Relaxed crystal structures

CsHf2V3O12 (P213), relaxed in r2SCAN:
{"group": "P2_13", "cell": {"a": 10.748}, "sites": [["Cs", "4a", 0.9239, 0.9239, 0.9239], ["Hf", "4a", 0.1395, 0.1395, 0.1395], ["Hf", "4a", 0.4137, 0.4137, 0.4137], ["V", "12b", 0.4545, 0.2278, 0.1247], ["O", "12b", 0.3016, 0.2292, 0.085], ["O", "12b", 0.538, 0.3024, 0.0129], ["O", "12b", 0.5047, 0.0776, 0.1444], ["O", "12b", 0.4708, 0.3084, 0.2611]]}

KHf2V3O12 (R-3c), relaxed in r2SCAN:
{"group": "R-3c", "cell": {"a": 9.235, "c": 24.478}, "sites": [["K", "6b", 0, 0, 0], ["Hf", "12c", 0, 0, 0.1461], ["V", "18e", 0.2857, 0, 0.25], ["O", "36f", 0.1643, 0.9658, 0.1938], ["O", "36f", 0.1882, 0.1623, 0.0935]]}

YVO4 (I41/a), relaxed in PBEsol:
{"group": "I4_1/a", "origin": 2, "cell": {"a": 5.005, "c": 11.132}, "sites": [["Y", "4b", 0, 0.25, 0.625], ["V", "4a", 0, 0.25, 0.125], ["O", "16f", 0.1456, 0.9955, 0.206]]}

AlVO4 (I-43d), relaxed in r2SCAN:
{"group": "I-43d", "cell": {"a": 10.899}, "sites": [["Al", "12a", 0.375, 0, 0.25], ["V", "12b", 0.875, 0, 0.25], ["O", "48e", 0.2832, 0.965, 0.1231]]}

GaVO4 (I-43d), relaxed in r2SCAN:
{"group": "I-43d", "cell": {"a": 11.076}, "sites": [["Ga", "12a", 0.375, 0, 0.25], ["V", "12b", 0.875, 0, 0.25], ["O", "48e", 0.2791, 0.9646, 0.1213]]}

BeV2O6 (I41/acd), relaxed in r2SCAN:
{"group": "I4_1/acd", "origin": 2, "cell": {"a": 10.366, "c": 10.933}, "sites": [["Be", "8a", 0, 0.25, 0.375], ["V", "16e", 0.3921, 0, 0.25], ["O", "16f", 0.2068, 0.4568, 0.125], ["O", "32g", 0.9841, 0.1232, 0.2898]]}

BeV2O6 (I41/acd), relaxed in PBEsol:
{"group": "I4_1/acd", "origin": 2, "cell": {"a": 10.396, "c": 10.957}, "sites": [["Be", "8a", 0, 0.25, 0.375], ["V", "16e", 0.3911, 0, 0.25], ["O", "16f", 0.2065, 0.4565, 0.125], ["O", "32g", 0.9824, 0.1233, 0.2904]]}

AlVSiO6 (I-42d), relaxed in r2SCAN:
{"group": "I-42d", "cell": {"a": 10.716, "c": 10.573}, "sites": [["Si", "4a", 0, 0, 0], ["Si", "4b", 0, 0, 0.5], ["Al", "8d", 0.3927, 0.25, 0.125], ["V", "8d", 0.878, 0.25, 0.125], ["O", "16e", 0.2851, 0.2115, 0.9977], ["O", "16e", 0.1194, 0.5274, 0.8389], ["O", "16e", 0.9723, 0.3789, 0.1625]]}
